Relaxed structures from a DFT study of Si on Zr's site in a stack of orthorhombic Hf0.5Zr0.5O2 between TiN(111) electrodes

They can include metastable forms and reference structures, such as a clean host or a free molecule. Learned potentials proposed many of the starting structures, and made any amorphous part.

A periodic cell (Hf36N60O144SiTi80Zr35, net moment 0.2 μB), relaxed in r2SCAN:
356
Lattice="15.1531 0 0 0 10.5307 0 -2.4378 1.1262 24.9902" pbc="T T T"
Ti 5.703 0.113 0.008
Ti 8.775 0.092 0.007
Ti 1.146 2.706 0.032
Ti 10.191 2.699 0.023
Ti 4.136 2.785 0.04
Ti 1.14 7.975 0.026
Ti 4.151 8.055 0.029
Ti 2.724 0.112 0.078
Ti 2.715 5.372 0.07
N 10.259 6.232 0.998
N 1.163 0.968 1.131
N 4.201 1.017 1.139
N 7.222 1.023 1.075
N 10.288 0.957 1.09
N 13.298 0.991 1.084
N 2.651 3.613 1.144
N 8.732 3.627 1.081
N 11.763 3.597 1.064
N 14.788 3.61 1.087
N 5.693 3.653 1.096
N 1.165 6.232 1.127
N 13.282 6.237 1.062
N 4.19 6.274 1.132
N 7.22 6.278 1.081
N 2.654 8.88 1.144
N 5.699 8.919 1.112
N 8.734 8.878 1.076
N 11.781 8.854 1.084
N 14.804 8.88 1.111
Ti 10.252 4.515 2.245
Ti 8.735 7.124 2.238
Ti 11.775 7.124 2.247
Ti 2.669 1.882 2.342
Ti 5.698 1.883 2.298
Ti 8.73 1.863 2.293
Ti 11.781 1.86 2.267
Ti 14.79 1.852 2.307
Ti 1.166 4.487 2.32
Ti 4.193 4.505 2.342
Ti 7.227 4.479 2.285
Ti 13.291 4.472 2.261
Ti 2.67 7.143 2.339
Ti 14.796 7.112 2.31
Ti 5.702 7.156 2.275
Ti 13.294 9.733 2.273
Ti 1.156 9.762 2.323
Ti 4.202 9.78 2.342
Ti 7.223 9.757 2.288
Ti 10.257 9.772 2.298
N 7.225 2.734 3.534
N 10.255 2.732 3.513
N 13.283 2.733 3.521
N 5.709 5.378 3.533
N 8.749 5.361 3.498
N 11.771 5.356 3.492
N 14.795 5.363 3.54
N 7.231 8.008 3.51
N 10.26 7.992 3.499
N 13.278 7.992 3.523
N 8.739 10.642 3.521
N 11.774 10.627 3.519
N 14.797 10.635 3.548
N 1.155 2.737 3.569
N 4.189 2.736 3.583
N 2.669 5.365 3.574
N 1.152 8.001 3.56
N 4.184 8.005 3.568
N 2.673 10.634 3.581
N 5.707 10.66 3.553
Ti 7.237 6.246 4.697
Ti 13.254 6.212 4.75
Ti 10.269 6.258 4.727
Ti 8.759 8.878 4.736
Ti 1.172 0.977 4.828
Ti 4.171 0.971 4.827
Ti 7.237 0.964 4.772
Ti 10.257 0.987 4.769
Ti 13.256 0.951 4.764
Ti -0.365 3.619 4.764
Ti 2.682 3.637 4.831
Ti 5.72 3.591 4.808
Ti 8.747 3.597 4.764
Ti 11.757 3.587 4.753
Ti 1.176 6.235 4.824
Ti 4.183 6.221 4.816
Ti -0.362 8.887 4.774
Ti 2.653 8.874 4.821
Ti 5.714 8.872 4.784
Ti 11.762 8.855 4.763
N 11.777 1.859 5.946
N 7.252 4.48 5.918
N 10.276 4.463 5.94
N 5.725 7.111 5.93
N 8.77 7.116 5.917
N 11.777 7.128 5.927
N 7.232 9.773 5.92
N -0.379 1.847 5.977
N 2.677 1.831 6.035
N 8.743 1.847 5.983
N 5.752 1.853 6.01
N 1.156 4.497 5.994
N 4.203 4.476 6.029
N 13.242 4.506 5.965
N -0.38 7.111 5.964
N 2.667 7.091 6.009
N 4.2 9.737 6
N 10.248 9.727 5.96
N 1.145 9.757 5.986
N 13.235 9.769 5.963
Ti 13.3 2.773 7.044
Ti 8.758 5.325 7.017
Ti 5.801 5.353 7.012
Ti 11.716 5.432 7.04
Ti 7.24 8.016 6.983
Ti 13.301 8.039 7.035
Ti 10.291 2.646 7.125
Ti 1.119 2.762 7.13
Ti -0.401 5.352 7.082
Ti 10.303 7.917 7.121
Ti 1.109 8.023 7.134
Ti 4.235 7.998 7.124
Ti -0.422 10.606 7.082
Ti 5.752 10.633 7.117
Ti 8.746 10.6 7.061
Ti 11.704 10.686 7.059
Ti 4.24 2.734 7.16
Ti 7.297 2.766 7.209
Ti 2.673 5.306 7.223
Ti 2.68 10.516 7.231
O 5.827 3.701 8.244
O 7.314 6.257 8.177
O 5.832 8.729 8.193
O 10.197 0.855 8.324
O 8.872 3.701 8.333
O 10.204 6.149 8.341
O 4.136 0.968 8.429
O 1.188 1.074 8.357
O 1.132 6.365 8.372
O 8.798 8.765 8.427
O -0.611 3.419 8.49
O -0.622 8.702 8.459
Si 6.967 1 9.328
Zr 2.645 2.281 9.533
Zr 0.625 4.755 9.606
Zr 2.588 7.548 9.575
Zr 0.618 10.003 9.595
Zr 10.259 4.465 9.664
Zr 4.848 9.79 9.722
Zr 13.147 1.947 9.827
Zr 13.014 7.2 9.809
Zr 7.812 7.325 9.832
Zr 10.141 9.938 9.806
Zr 4.956 4.537 9.892
O 8.244 10.799 10.219
O 11.711 0.717 10.652
O 11.724 3.317 10.693
O 6.49 6.05 10.742
O 11.6 8.569 10.694
O 11.644 5.908 10.774
O 6.541 8.662 10.818
O 6.466 3.485 10.914
O 9.045 5.863 10.928
O 1.756 0.766 10.996
O 1.384 3.327 10.951
O -0.897 5.743 11.008
O 1.668 6.033 11.035
O 1.338 8.627 11.008
O 3.936 3.014 11.12
O -0.851 10.995 11.073
O 3.9 8.239 11.209
O 9.083 8.357 11.173
O 9.206 3.253 11.296
O -1.083 3.004 11.426
O 13.986 8.261 11.371
O 4.268 5.56 11.646
O 4.426 10.786 11.572
Hf 5.494 1.982 11.982
Hf 12.864 4.55 12.039
Hf 7.726 4.569 12.008
Hf 10.533 7.166 12.029
Hf 12.8 9.825 12.005
Hf 10.545 1.969 12.081
Hf 5.408 7.219 12.111
Hf 7.871 9.831 12.112
O 9.812 10.587 12.075
Hf 0.462 1.866 12.198
Hf 2.646 4.535 12.193
Hf 0.399 7.177 12.199
Hf 2.72 9.797 12.152
O 6.918 0.816 13.111
O 12.019 0.808 13.282
O 11.499 3.4 13.284
O 6.82 6.014 13.304
O 11.866 6 13.292
O 11.477 8.625 13.251
O 6.448 8.653 13.321
O 6.423 3.377 13.364
O 1.766 0.628 13.477
O 1.392 3.264 13.463
O 1.721 5.905 13.499
O 1.392 8.538 13.473
O 9.469 6.697 13.745
O -1.299 9.34 13.826
O -0.581 1.4 13.944
O 4.504 1.471 13.902
O 3.734 4.025 13.93
O -1.293 4.08 13.87
O 8.774 4.128 13.854
O -0.664 6.642 13.896
O 3.764 9.284 13.923
O 9.604 1.607 14.014
O 4.478 6.744 13.985
O 8.73 9.31 14.003
Zr 5.438 10.213 14.543
Zr 10.472 10.255 14.466
Zr 12.873 2.3 14.614
Zr 7.815 2.354 14.614
Zr 5.426 4.92 14.598
Zr 10.481 4.924 14.599
Zr 7.776 7.533 14.627
Zr 12.83 7.581 14.602
Zr 2.805 2.236 14.726
Zr 2.761 7.519 14.744
Zr 0.358 10.146 14.732
Zr 0.358 4.88 14.762
O 6.823 0.898 15.814
O 11.445 8.823 15.826
O 11.855 0.902 15.861
O 11.479 3.539 15.871
O 6.438 3.552 15.908
O 6.806 6.151 15.906
O 11.838 6.184 15.87
O 6.408 8.806 15.882
O 1.732 0.923 16.008
O 1.391 3.548 16.025
O 1.711 6.197 16.022
O 1.379 8.823 16.031
O 4.405 10.75 16.349
O -1.266 2.869 16.423
O 8.805 2.877 16.441
O 4.391 5.48 16.398
O 9.461 5.488 16.384
O -1.286 8.134 16.389
O 8.781 8.08 16.445
O 9.47 10.74 16.392
O 3.79 2.858 16.461
O -0.67 5.508 16.489
O 3.758 8.127 16.478
O -0.666 10.764 16.479
Hf 5.473 1.937 17.11
Hf 10.472 1.93 17.113
Hf 5.441 7.218 17.128
Hf 10.478 7.227 17.128
Hf 7.806 9.836 17.12
Hf 12.795 9.849 17.127
Hf 2.764 4.588 17.234
Hf 7.797 4.584 17.174
Hf 12.815 4.577 17.162
Hf 2.772 9.865 17.221
Hf 0.376 1.945 17.253
Hf 0.359 7.229 17.267
O 6.451 3.278 18.438
O 11.454 3.327 18.426
O 11.828 5.963 18.428
O 6.436 8.553 18.446
O 11.458 8.594 18.412
O 6.794 11.193 18.422
O 11.823 11.221 18.427
O 1.698 5.868 18.526
O 6.786 5.931 18.464
O 1.702 11.134 18.518
O 1.395 3.234 18.582
O 1.397 8.507 18.583
O 4.4 1.376 18.792
O 4.393 6.653 18.811
O 9.454 1.434 18.897
O -1.313 4.035 18.911
O 3.777 3.998 18.941
O 9.453 6.676 18.889
O -1.309 9.294 18.885
O 3.78 9.276 18.939
O 8.78 9.32 18.926
O -0.657 1.395 19.011
O 8.781 4.054 18.978
O -0.658 6.664 19.019
Zr 7.802 2.262 19.745
Zr 12.816 2.289 19.698
Zr 5.419 4.892 19.688
Zr 10.458 4.934 19.696
Zr 7.796 7.511 19.706
Zr 12.811 7.566 19.701
Zr 5.419 10.171 19.677
Zr 10.44 10.195 19.692
Zr 2.831 2.191 19.768
Zr 0.34 4.845 19.787
Zr 2.83 7.467 19.774
Zr 0.331 10.11 19.773
O 1.668 0.966 21.049
O 6.395 3.567 21.027
O 11.858 6.195 21.046
O 11.404 8.838 21.046
O 11.381 3.561 21.06
O 4.177 5.771 21.148
O 1.674 6.23 21.064
O 6.745 6.168 21.118
O 6.384 8.803 21.074
O 4.165 11.035 21.146
O 6.718 11.442 21.098
O 11.874 11.467 21.056
O 1.379 3.605 21.221
O 1.369 8.868 21.214
O -1.289 2.999 21.39
O 3.837 3.075 21.425
O 9.388 5.624 21.402
O 8.886 8.2 21.351
O -1.283 8.269 21.386
O 3.827 8.328 21.434
O 9.403 10.917 21.377
O 8.815 2.927 21.495
O -0.749 5.535 21.489
O -0.744 10.8 21.489
Hf 0.235 1.957 22.149
Hf 7.87 9.811 22.11
Hf 5.305 1.997 22.23
Hf 7.855 4.626 22.177
Hf 2.826 4.721 22.224
Hf 0.227 7.217 22.157
Hf 5.314 7.234 22.233
Hf 2.808 9.964 22.206
Hf 10.468 2.014 22.259
Hf 12.758 4.652 22.279
Hf 10.447 7.264 22.273
Hf 12.763 9.914 22.268
O 12.232 3.011 23.611
O 11.104 5.624 23.575
O 4.676 5.652 23.63
O 12.254 8.278 23.608
O 11.037 10.907 23.591
O 6.375 3.004 23.676
O 1.684 5.69 23.697
O 1.678 10.972 23.682
O 4.789 11.025 23.656
O 7.804 10.958 23.781
O 0.265 3.003 23.857
O 0.279 8.279 23.857
Ti 10.826 3.87 24.916
Ti 4.778 3.961 24.928
Ti 9.355 6.438 24.914
Ti 6.237 6.51 24.941
Ti 12.391 6.518 24.94
Ti 10.886 9.139 24.93
Ti 4.732 9.231 24.922
Ti 9.379 1.152 24.985
Ti 12.378 1.244 24.953
Ti 3.28 6.531 24.986
Ti 7.836 9.151 24.982

A periodic cell (Hf36N60O144SiTi80Zr35, net moment 0.5 μB), relaxed in r2SCAN:
356
Lattice="15.1531 0 0 0 10.5307 0 -2.4378 1.1262 24.9902" pbc="T T T"
Ti 5.747 0.128 0.012
Ti 8.819 0.104 0.011
Ti 1.185 2.723 0.021
Ti 10.228 2.713 0.026
Ti 4.175 2.799 0.037
Ti 1.186 7.992 0.018
Ti 4.188 8.068 0.032
Ti 2.768 0.129 0.07
Ti 2.758 5.388 0.062
N 10.298 6.249 1.002
N 1.205 0.984 1.12
N 4.245 1.033 1.134
N 7.264 1.038 1.073
N 10.328 0.97 1.091
N 13.338 1.003 1.079
N 2.693 3.631 1.136
N 8.768 3.645 1.084
N 11.801 3.608 1.06
N 14.83 3.623 1.078
N 5.733 3.672 1.094
N 1.208 6.248 1.118
N 13.32 6.246 1.055
N 4.237 6.292 1.131
N 7.259 6.295 1.088
N 2.695 8.897 1.141
N 5.742 8.93 1.109
N 8.774 8.893 1.082
N 11.821 8.864 1.085
N 14.846 8.893 1.101
Ti 10.295 4.529 2.24
Ti 13.335 4.482 2.25
Ti 8.775 7.135 2.243
Ti 11.816 7.14 2.248
Ti 2.71 1.901 2.334
Ti 5.74 1.904 2.291
Ti 8.763 1.884 2.291
Ti 11.82 1.875 2.264
Ti 14.832 1.863 2.296
Ti 1.207 4.499 2.31
Ti 4.229 4.526 2.34
Ti 7.266 4.504 2.288
Ti 14.837 7.12 2.295
Ti 2.709 7.157 2.335
Ti 5.749 7.178 2.283
Ti 13.338 9.748 2.265
Ti 1.198 9.773 2.312
Ti 4.247 9.792 2.334
Ti 7.261 9.773 2.291
Ti 10.297 9.785 2.299
N 10.298 2.746 3.503
N 13.33 2.745 3.511
N 7.261 2.761 3.527
N -0.311 5.373 3.527
N 5.747 5.398 3.536
N 8.78 5.387 3.503
N 11.811 5.369 3.485
N 7.268 8.025 3.528
N 10.299 8.005 3.496
N 13.325 8.002 3.509
N -0.308 10.646 3.538
N 11.822 10.639 3.51
N 5.747 10.675 3.548
N 8.781 10.657 3.518
N 1.2 2.749 3.56
N 4.229 2.756 3.582
N 2.714 5.382 3.568
N 1.197 8.014 3.552
N 4.232 8.02 3.565
N 2.71 10.652 3.566
Ti 13.31 0.958 4.747
Ti -0.318 3.625 4.748
Ti 8.801 3.615 4.742
Ti 11.805 3.606 4.738
Ti 13.301 6.22 4.735
Ti 7.247 6.267 4.749
Ti 10.304 6.273 4.718
Ti 8.793 8.888 4.734
Ti 1.215 0.996 4.824
Ti 4.198 0.987 4.804
Ti 7.28 0.987 4.751
Ti 10.306 1 4.76
Ti 5.754 3.619 4.801
Ti 2.721 3.659 4.831
Ti 4.238 6.228 4.81
Ti 1.225 6.253 4.808
Ti -0.325 8.889 4.75
Ti 2.71 8.915 4.814
Ti 5.748 8.9 4.82
Ti 11.809 8.869 4.756
N 8.786 1.892 5.945
N 11.832 1.871 5.926
N 7.28 4.503 5.924
N 10.32 4.473 5.924
N 13.293 4.509 5.944
N -0.339 7.121 5.942
N 8.804 7.146 5.921
N 11.834 7.123 5.904
N 10.314 9.723 5.948
N 7.287 9.819 5.946
N 13.296 9.774 5.945
N 2.719 1.837 6.039
N -0.332 1.859 5.962
N 5.779 1.883 5.993
N 1.194 4.507 5.979
N 4.247 4.496 6.03
N 2.697 7.101 5.994
N 5.759 7.167 6.011
N 1.184 9.768 5.985
N 4.216 9.757 5.976
Ti 13.358 2.784 7.036
Ti 8.807 5.359 7.01
Ti 11.774 5.426 7.023
Ti 13.344 8.047 7.023
Ti 7.352 8.058 7.029
Ti 5.7 10.693 7.044
Ti 8.865 10.674 6.999
Ti 11.782 10.699 7.045
Ti 10.341 2.658 7.099
Ti 1.159 2.767 7.125
Ti -0.352 5.359 7.062
Ti 5.821 5.392 7.056
Ti 10.383 7.899 7.1
Ti 1.131 8.025 7.138
Ti 4.168 7.984 7.063
Ti -0.375 10.62 7.069
Ti 4.274 2.763 7.169
Ti 7.346 2.84 7.152
Ti 2.691 5.295 7.23
Ti 2.748 10.494 7.263
O 5.894 3.673 8.25
O 7.395 6.248 8.203
O 10.33 0.926 8.307
O 1.23 1.068 8.337
O 8.902 3.678 8.314
O 10.294 6.129 8.325
O 1.139 6.355 8.361
O 8.967 8.61 8.444
O -0.576 8.715 8.426
O 4.227 0.97 8.504
O -0.558 3.428 8.456
O 6.509 9.666 8.585
Si 7.464 0.483 9.194
Zr 2.669 2.257 9.544
Zr 0.641 4.744 9.596
Zr 2.641 7.534 9.556
Zr 0.645 9.997 9.583
Zr 10.254 4.471 9.663
Zr 10.046 9.952 9.726
Zr 13.086 1.888 9.835
Zr 12.947 7.179 9.804
Zr 4.795 9.691 9.817
Zr 4.961 4.471 9.897
Zr 7.797 7.305 9.881
O 6.623 0.701 10.658
O 11.686 0.672 10.73
O 11.69 3.284 10.682
O 11.519 8.54 10.689
O 11.622 5.883 10.789
O 6.504 5.953 10.774
O 1.363 3.305 10.946
O 6.458 3.365 10.901
O 9.04 5.885 10.933
O 6.436 8.542 10.867
O 1.695 0.757 11.002
O -0.916 5.707 10.997
O 1.663 6.013 11.025
O 1.292 8.586 10.984
O -0.887 10.951 11.055
O 3.924 2.988 11.161
O 9.206 3.33 11.267
O 3.851 8.241 11.275
O 9.008 8.401 11.26
O 14.025 2.972 11.392
O 13.919 8.213 11.363
O 4.292 10.795 11.538
O 9.338 10.934 11.545
O 4.237 5.533 11.614
Hf 5.481 1.918 12.034
Hf 7.681 4.525 11.998
Hf 12.834 4.53 12.034
Hf 10.479 7.165 12.03
Hf 12.758 9.792 11.999
Hf 10.488 1.962 12.053
Hf 5.371 7.147 12.132
Hf 7.688 9.846 12.053
Hf 0.408 1.853 12.187
Hf 2.619 4.508 12.188
Hf 0.364 7.14 12.169
Hf 2.634 9.774 12.163
O 11.856 0.73 13.291
O 6.805 0.752 13.289
O 11.464 3.385 13.291
O 6.785 5.988 13.322
O 11.821 5.99 13.291
O 11.408 8.628 13.257
O 6.392 3.348 13.364
O 6.375 8.63 13.353
O 1.687 0.614 13.484
O 1.346 3.244 13.459
O 1.677 5.887 13.487
O 1.324 8.516 13.466
O 9.426 6.682 13.764
O 13.799 9.319 13.825
O -0.681 1.364 13.904
O 4.431 1.452 13.908
O 9.518 1.514 13.94
O 3.699 4.017 13.938
O -1.325 4.053 13.851
O 8.745 4.084 13.854
O -0.711 6.62 13.88
O 3.696 9.287 13.942
O 8.731 9.341 13.882
O 4.424 6.713 13.989
Zr 7.778 2.308 14.632
Zr 12.808 2.28 14.608
Zr 5.394 4.903 14.621
Zr 10.436 4.914 14.594
Zr 7.75 7.556 14.611
Zr 12.794 7.563 14.59
Zr 5.378 10.193 14.602
Zr 10.428 10.211 14.574
Zr 2.751 2.227 14.727
Zr 0.317 4.865 14.748
Zr 2.715 7.514 14.735
Zr 0.302 10.126 14.73
O 6.781 0.896 15.893
O 11.817 0.902 15.887
O 6.406 3.545 15.919
O 11.436 3.532 15.877
O 6.783 6.16 15.906
O 11.805 6.177 15.873
O 6.388 8.806 15.906
O 11.429 8.806 15.857
O 1.686 0.911 16.006
O 1.351 3.54 16.02
O 1.682 6.182 16.014
O 1.34 8.809 16.021
O -1.304 2.86 16.398
O 8.782 2.863 16.437
O 4.372 5.467 16.418
O 9.429 5.481 16.393
O -1.309 8.127 16.378
O 8.779 8.11 16.403
O 4.361 10.748 16.391
O 9.431 10.74 16.416
O 3.748 2.848 16.465
O -0.706 5.499 16.476
O 3.73 8.117 16.473
O -0.705 10.759 16.474
Hf 5.428 1.94 17.145
Hf 10.443 1.937 17.145
Hf 5.412 7.209 17.135
Hf 10.445 7.212 17.135
Hf 12.776 9.836 17.148
Hf 0.337 1.943 17.246
Hf 2.728 4.579 17.229
Hf 7.767 4.577 17.175
Hf 12.782 4.571 17.156
Hf 2.724 9.848 17.224
Hf 7.759 9.836 17.157
Hf 0.327 7.216 17.255
O 6.425 3.275 18.45
O 11.431 3.318 18.438
O 11.795 5.948 18.43
O 11.432 8.578 18.427
O 11.793 11.207 18.44
O 1.67 5.865 18.52
O 6.758 5.921 18.468
O 6.411 8.544 18.457
O 1.672 11.134 18.516
O 6.76 11.185 18.471
O 1.364 3.233 18.571
O 1.367 8.502 18.569
O 4.375 1.382 18.835
O 4.37 6.655 18.827
O 9.424 1.424 18.915
O -1.334 4.023 18.895
O 3.744 4.001 18.941
O 9.418 6.667 18.889
O -1.331 9.283 18.885
O 3.743 9.277 18.944
O 8.759 9.305 18.932
O -0.689 1.386 19
O 8.759 4.041 18.974
O -0.69 6.654 19.004
Zr 12.795 2.281 19.704
Zr 5.389 4.886 19.694
Zr 10.428 4.926 19.703
Zr 7.766 7.501 19.721
Zr 12.787 7.552 19.708
Zr 5.379 10.162 19.709
Zr 10.416 10.183 19.706
Zr 2.787 2.198 19.77
Zr 7.768 2.254 19.761
Zr 0.309 4.841 19.777
Zr 2.793 7.463 19.769
Zr 0.307 10.106 19.77
O 1.641 0.956 21.049
O 6.371 3.563 21.029
O 11.83 6.191 21.042
O 11.36 3.558 21.069
O 1.645 6.221 21.061
O 6.722 6.162 21.127
O 6.364 8.799 21.085
O 11.385 8.833 21.061
O 6.701 11.44 21.127
O 11.854 11.464 21.056
O 1.359 3.595 21.202
O 4.157 5.754 21.168
O 1.348 8.855 21.195
O 4.152 11.016 21.191
O -1.302 2.996 21.382
O 3.811 3.058 21.421
O 9.363 5.619 21.408
O 8.863 8.199 21.356
O -1.299 8.262 21.382
O 3.805 8.312 21.422
O 9.389 10.91 21.39
O 8.794 2.925 21.5
O -0.776 5.53 21.474
O -0.767 10.793 21.478
Hf 7.849 9.81 22.124
Hf 0.209 1.947 22.154
Hf 5.29 2.009 22.25
Hf 7.829 4.615 22.191
Hf 2.795 4.7 22.21
Hf 0.203 7.207 22.16
Hf 5.293 7.236 22.241
Hf 2.776 9.941 22.199
Hf 10.448 2.01 22.258
Hf 12.74 4.654 22.282
Hf 10.422 7.257 22.271
Hf 12.746 9.914 22.275
O 12.261 3.019 23.613
O 11.12 5.634 23.576
O 4.745 5.675 23.642
O 12.286 8.287 23.616
O 11.061 10.911 23.589
O 6.414 3.025 23.666
O 1.721 5.701 23.7
O 1.716 10.978 23.688
O 4.851 11.04 23.682
O 0.309 3.023 23.844
O 0.323 8.297 23.844
O 7.846 10.97 23.789
Ti 12.421 1.262 24.941
Ti 10.862 3.88 24.915
Ti 4.82 3.979 24.922
Ti 9.39 6.451 24.918
Ti 12.439 6.533 24.928
Ti 10.922 9.148 24.932
Ti 4.775 9.244 24.923
Ti 9.422 1.16 24.986
Ti 3.325 6.547 24.983
Ti 6.277 6.523 24.953
Ti 7.876 9.165 24.986
